Relaxed structures: Fm-3m NbN(100) on Pnma Cs2S(001)

14 cells of NbN(100) on 3 of Cs2S(001), with [012] along [1-10]; the film is strained by +2.8% and −2.5% in the plane and +0.3% along its normal. The learned potential PET-MAD placed the film on the substrate, for up to three pairs of terminations. DFT then relaxed up to 6 Å on each side of the interface, with the rest of the substrate held and the rest of the film rigid, and the same atoms of each slab alone.

The interface (48 Cs, 84 N, 84 Nb and 24 S atoms), relaxed in r2SCAN+rVV10:
240
Lattice="5.354 8.469 0 -10.7079 8.469 0 0 0 46.08" pbc="T T F"
Cs -9.367 8.796 6.603
Cs -4.014 8.796 6.603
Cs 1.34 8.796 6.603
S -1.34 2.082 7.525
Cs -6.69 5.472 7.465
Cs -1.336 5.472 7.465
S -6.694 10.551 7.525
S -1.34 10.551 7.525
Cs -6.69 13.941 7.465
Cs 1.339 3.072 9.315
Cs -4.015 11.541 9.315
Cs 1.339 11.541 9.315
S -4.019 6.48 9.493
S 1.335 6.48 9.493
S -4.019 14.949 9.493
Cs -6.687 8.662 10.337
Cs -1.333 8.662 10.337
Cs 4.021 8.662 10.337
Cs -1.339 4.454 11.863
Cs -6.692 12.923 11.863
Cs -1.338 12.923 11.863
S 1.339 2.183 12.526
S -4.016 10.652 12.526
S 1.339 10.652 12.526
Cs -4.016 7.213 12.927
Cs 1.339 7.213 12.927
Cs -4.016 15.682 12.927
Cs -1.339 1.256 14.444
Cs -6.692 9.725 14.444
Cs -1.339 9.725 14.444
S -6.692 6.286 14.846
S -1.339 6.286 14.846
S -6.692 14.755 14.846
Cs -4.016 4.015 15.509
Cs 1.339 4.015 15.509
Cs -4.016 12.484 15.509
Cs -9.369 8.25 17.07
Cs -4.016 8.25 17.07
Cs 1.339 8.25 17.07
S -1.339 2.051 17.733
S -6.692 10.52 17.733
S -1.339 10.52 17.733
Cs -6.692 5.49 18.135
Cs -1.339 5.49 18.135
Cs -6.692 13.959 18.135
Cs 1.339 2.979 19.652
Cs -4.016 11.448 19.652
Cs 1.339 11.448 19.652
S -4.015 6.418 20.053
S 1.339 6.418 20.053
S -4.016 14.887 20.053
Cs -6.692 8.688 20.716
Cs -1.339 8.688 20.716
Cs 4.016 8.688 20.716
Cs -1.32 4.507 22.022
Cs -6.737 12.925 22.26
Cs -1.323 12.894 22.308
S 1.352 10.679 22.838
S -9.27 10.532 22.904
S -4.133 10.668 22.883
Cs -4.145 7.374 23.348
Cs 1.491 7.458 23.304
Cs -4.009 15.764 23.457
S -1.302 6.505 24.666
Cs -1.319 9.818 25.047
Cs -1.343 1.381 25.087
Cs -6.721 9.552 25.153
Cs -3.755 4.324 25.395
Cs 1.293 4.453 25.378
Cs -4.157 12.726 25.507
S -6.636 5.985 25.634
S 3.974 6.555 25.646
N -3.311 10.049 28.134
N 1.231 2.796 28.199
N -1.917 3.352 28.153
N 2.802 8.86 28.153
N -0.33 9.403 28.17
N -6.456 10.625 28.187
N -4.892 3.989 28.277
N 1.886 5.737 28.288
Nb -6.237 5.768 28.316
Nb 3.777 6.92 28.291
N -4.136 6.995 28.287
N -7.117 7.729 28.294
N -10.265 8.228 28.276
N -2.701 13 28.313
N -1.026 6.429 28.357
N -5.589 13.651 28.39
Nb -0.648 1.611 28.542
Nb 0.94 7.662 28.498
Nb -2.269 8.18 28.52
Nb -5.163 8.869 28.539
Nb -8.412 9.414 28.541
Nb 1.552 10.563 28.526
Nb -1.412 11.266 28.538
Nb -7.49 12.523 28.545
Nb -3.607 14.975 28.523
Nb -0.064 4.508 28.564
Nb -2.892 5.265 28.56
Nb -4.58 11.74 28.586
Nb 1.123 2.685 30.523
Nb -1.772 3.429 30.498
N -5.907 5.878 30.547
Nb 2.11 5.872 30.527
Nb -4.014 7.085 30.544
N 4.032 7.075 30.535
Nb -7.271 7.52 30.519
Nb -10.142 8.304 30.525
Nb 2.675 8.723 30.457
Nb -0.209 9.508 30.484
Nb -3.449 9.984 30.498
Nb -6.332 10.703 30.508
Nb 0.317 12.402 30.51
Nb -2.487 13.155 30.538
N -0.821 1.491 30.601
N 0.173 4.644 30.615
N -3.125 5.116 30.62
Nb -1.197 6.338 30.588
N 0.732 7.548 30.58
N -2.081 8.308 30.586
N -5.38 8.761 30.606
N -8.192 9.488 30.599
N 1.71 10.706 30.59
N -1.583 11.185 30.605
N -4.404 11.936 30.635
N -7.714 12.37 30.61
Nb -5.799 13.607 30.564
N -3.875 14.812 30.607
N 1.34 2.836 32.73
N -1.956 3.322 32.712
N -4.768 4.049 32.736
N 1.85 5.735 32.733
N -4.261 6.942 32.748
N -7.053 7.682 32.731
N 2.876 8.889 32.698
N -0.422 9.374 32.714
N -3.244 10.092 32.711
N -6.556 10.582 32.722
N -2.732 12.992 32.741
N -5.031 16.617 32.741
Nb -0.581 1.66 32.822
Nb -0.05 4.493 32.815
Nb -2.859 5.28 32.818
Nb -6.16 5.702 32.784
N -0.931 6.479 32.765
Nb 3.772 6.924 32.793
Nb 0.974 7.723 32.827
Nb -2.34 8.128 32.799
Nb -5.157 8.929 32.831
Nb -8.463 9.329 32.8
Nb 1.49 10.544 32.807
Nb -1.338 11.338 32.821
Nb -4.637 11.747 32.812
Nb -7.459 12.548 32.809
N -5.529 13.736 32.764
Nb -3.617 14.973 32.818
N -0.708 1.543 34.954
Nb 1.203 2.753 34.954
Nb -1.857 3.358 34.954
Nb -4.916 3.963 34.954
N 0.057 4.568 34.954
N -3.002 5.173 34.954
N -6.062 5.778 34.954
Nb 1.967 5.778 34.954
Nb -1.092 6.383 34.954
Nb -4.151 6.988 34.954
N 3.882 6.987 34.954
Nb -7.211 7.593 34.954
N 0.822 7.592 34.954
Nb -10.27 8.197 34.954
N -2.237 8.197 34.954
N -5.297 8.802 34.954
Nb 2.732 8.802 34.954
N -8.356 9.407 34.954
Nb -0.327 9.407 34.954
Nb -3.386 10.012 34.954
Nb -6.446 10.617 34.954
N 1.587 10.617 34.954
N -1.472 11.222 34.954
N -4.532 11.827 34.954
N -7.591 12.432 34.954
Nb -2.622 13.037 34.954
Nb -5.681 13.642 34.954
N -3.767 14.852 34.954
N 1.219 2.764 37.117
N -1.84 3.369 37.117
N -4.9 3.974 37.117
N 1.984 5.789 37.117
N -1.076 6.394 37.117
N -4.135 6.998 37.117
N -7.194 7.603 37.117
N -10.254 8.208 37.117
N 2.749 8.813 37.117
N -0.311 9.418 37.117
N -3.37 10.023 37.117
N -6.429 10.628 37.117
N -2.605 13.048 37.117
N -5.665 13.653 37.117
Nb -0.697 1.553 37.31
Nb 0.068 4.578 37.31
Nb -2.991 5.183 37.31
Nb -6.051 5.788 37.31
Nb 3.892 6.998 37.31
Nb 0.833 7.603 37.31
Nb -2.227 8.207 37.31
Nb -5.286 8.812 37.31
Nb -8.345 9.417 37.31
Nb 1.598 10.627 37.31
Nb -1.462 11.232 37.31
Nb -4.521 11.837 37.31
Nb -7.58 12.442 37.31
Nb -3.756 14.862 37.31
Nb 1.205 2.753 39.228
Nb -1.854 3.358 39.228
Nb -4.914 3.963 39.228
Nb 1.97 5.778 39.228
Nb -1.09 6.383 39.228
Nb -4.149 6.988 39.228
Nb -7.208 7.593 39.228
Nb -10.268 8.198 39.228
Nb 2.735 8.803 39.228
Nb -0.325 9.408 39.228
Nb -3.384 10.013 39.228
Nb -6.443 10.617 39.228
Nb -2.619 13.037 39.228
Nb -5.679 13.642 39.228
N -0.702 1.545 39.508
N 0.063 4.569 39.508
N -2.997 5.174 39.508
N -6.056 5.779 39.508
N 3.887 6.989 39.508
N 0.827 7.594 39.508
N -2.232 8.199 39.508
N -5.291 8.804 39.508
N -8.351 9.409 39.508
N 1.592 10.619 39.508
N -1.467 11.224 39.508
N -4.527 11.829 39.508
N -7.586 12.434 39.508
N -3.762 14.853 39.508

The strained slab of Fm-3m NbN(100) alone (84 N and 84 Nb atoms), relaxed in r2SCAN+rVV10:
168
Lattice="5.354 8.469 0 -10.7079 8.469 0 0 0 25.6" pbc="T T F"
N 1.283 2.776 7.127
N -1.847 3.345 7.122
N -4.836 3.986 7.126
N 1.979 5.765 7.124
N -1.011 6.405 7.126
N -4.14 6.974 7.123
N -7.13 7.615 7.126
N -10.259 8.184 7.122
N 2.813 8.825 7.125
N -0.316 9.394 7.123
N -3.306 10.035 7.126
N -6.435 10.604 7.124
N -2.611 13.023 7.123
N -5.6 13.664 7.126
Nb -0.599 1.594 7.417
Nb 0.032 4.525 7.417
Nb -2.893 5.224 7.417
Nb -6.086 5.735 7.417
Nb 3.858 6.946 7.417
Nb 0.932 7.644 7.417
Nb -2.262 8.155 7.417
Nb -5.187 8.853 7.417
Nb -8.382 9.365 7.417
Nb 1.563 10.575 7.417
Nb -1.363 11.273 7.417
Nb -4.556 11.784 7.417
Nb -7.481 12.484 7.417
Nb -3.658 14.902 7.417
Nb 1.138 2.681 9.417
Nb -1.695 3.445 9.411
Nb 2.129 5.865 9.412
Nb -1.156 6.31 9.417
Nb -3.99 7.075 9.412
Nb -7.276 7.521 9.417
Nb -10.108 8.284 9.412
Nb 2.668 8.73 9.416
Nb -0.165 9.495 9.412
Nb -3.451 9.94 9.417
Nb -6.284 10.705 9.412
Nb 0.373 12.36 9.417
Nb -2.46 13.124 9.412
Nb -5.745 13.569 9.417
N -0.793 1.476 9.484
N 0.238 4.65 9.483
N -3.088 5.106 9.484
N -5.881 5.861 9.482
N 4.063 7.07 9.482
N 0.736 7.526 9.484
N -2.056 8.28 9.483
N -5.383 8.736 9.484
N -8.175 9.49 9.483
N 1.768 10.7 9.482
N -1.558 11.155 9.484
N -4.351 11.909 9.483
N -7.678 12.365 9.484
N -3.853 14.784 9.484
N 1.381 2.83 11.622
N -1.936 3.301 11.62
N -4.737 4.04 11.622
N 1.888 5.72 11.62
N -0.914 6.46 11.622
N -4.23 6.93 11.62
N -7.032 7.669 11.622
N 2.91 8.879 11.621
N -0.406 9.35 11.62
N -3.208 10.089 11.622
N -6.525 10.56 11.62
N -2.701 12.98 11.62
N -5.503 13.719 11.622
N -4.996 16.609 11.62
Nb -0.536 1.645 11.698
Nb -0.019 4.484 11.695
Nb -2.83 5.274 11.699
Nb -6.137 5.694 11.694
Nb 3.805 6.905 11.694
Nb 0.994 7.694 11.699
Nb -2.313 8.114 11.694
Nb -5.125 8.904 11.699
Nb -8.432 9.323 11.694
Nb 1.512 10.534 11.694
Nb -1.301 11.325 11.699
Nb -4.608 11.743 11.694
Nb -7.42 12.534 11.699
Nb -3.596 14.954 11.699
N -0.674 1.542 13.841
Nb 1.237 2.752 13.841
Nb -1.823 3.357 13.841
Nb -4.882 3.962 13.841
N 0.091 4.567 13.841
N -2.968 5.172 13.841
N -6.028 5.777 13.841
Nb 2.001 5.777 13.841
Nb -1.058 6.382 13.841
Nb -4.117 6.987 13.841
N 3.915 6.987 13.841
Nb -7.177 7.592 13.841
N 0.856 7.592 13.841
Nb -10.236 8.197 13.841
N -2.203 8.197 13.841
N -5.263 8.802 13.841
Nb 2.766 8.802 13.841
N -8.322 9.406 13.841
Nb -0.293 9.407 13.841
Nb -3.353 10.012 13.841
Nb -6.412 10.616 13.841
N 1.621 10.616 13.841
N -1.439 11.221 13.841
N -4.498 11.826 13.841
N -7.557 12.431 13.841
Nb -2.588 13.036 13.841
Nb -5.647 13.641 13.841
N -3.733 14.851 13.841
N 1.253 2.763 16.004
N -1.807 3.368 16.004
N -4.866 3.973 16.004
N 2.018 5.788 16.004
N -1.042 6.393 16.004
N -4.101 6.998 16.004
N -7.16 7.603 16.004
N -10.22 8.208 16.004
N 2.783 8.813 16.004
N -0.277 9.418 16.004
N -3.336 10.022 16.004
N -6.396 10.627 16.004
N -2.571 13.047 16.004
N -5.631 13.652 16.004
Nb -0.663 1.553 16.196
Nb 0.102 4.577 16.196
Nb -2.958 5.182 16.196
Nb -6.017 5.787 16.196
Nb 3.926 6.997 16.196
Nb 0.867 7.602 16.196
Nb -2.193 8.207 16.196
Nb -5.252 8.812 16.196
Nb -8.312 9.417 16.196
Nb 1.632 10.626 16.196
Nb -1.428 11.231 16.196
Nb -4.487 11.836 16.196
Nb -7.547 12.441 16.196
Nb -3.722 14.861 16.196
Nb 1.239 2.753 18.114
Nb -1.821 3.358 18.114
Nb -4.88 3.962 18.114
Nb 2.004 5.777 18.114
Nb -1.056 6.382 18.114
Nb -4.115 6.987 18.114
Nb -7.175 7.592 18.114
Nb -10.234 8.197 18.114
Nb 2.769 8.802 18.114
Nb -0.291 9.407 18.114
Nb -3.35 10.012 18.114
Nb -6.41 10.617 18.114
Nb -2.585 13.036 18.114
Nb -5.645 13.641 18.114
N -0.668 1.544 18.395
N 0.096 4.569 18.395
N -2.963 5.174 18.395
N -6.022 5.779 18.395
N 3.921 6.989 18.395
N 0.861 7.593 18.395
N -2.198 8.198 18.395
N -5.258 8.803 18.395
N -8.317 9.408 18.395
N 1.626 10.618 18.395
N -1.433 11.223 18.395
N -4.493 11.828 18.395
N -7.552 12.433 18.395
N -3.728 14.853 18.395
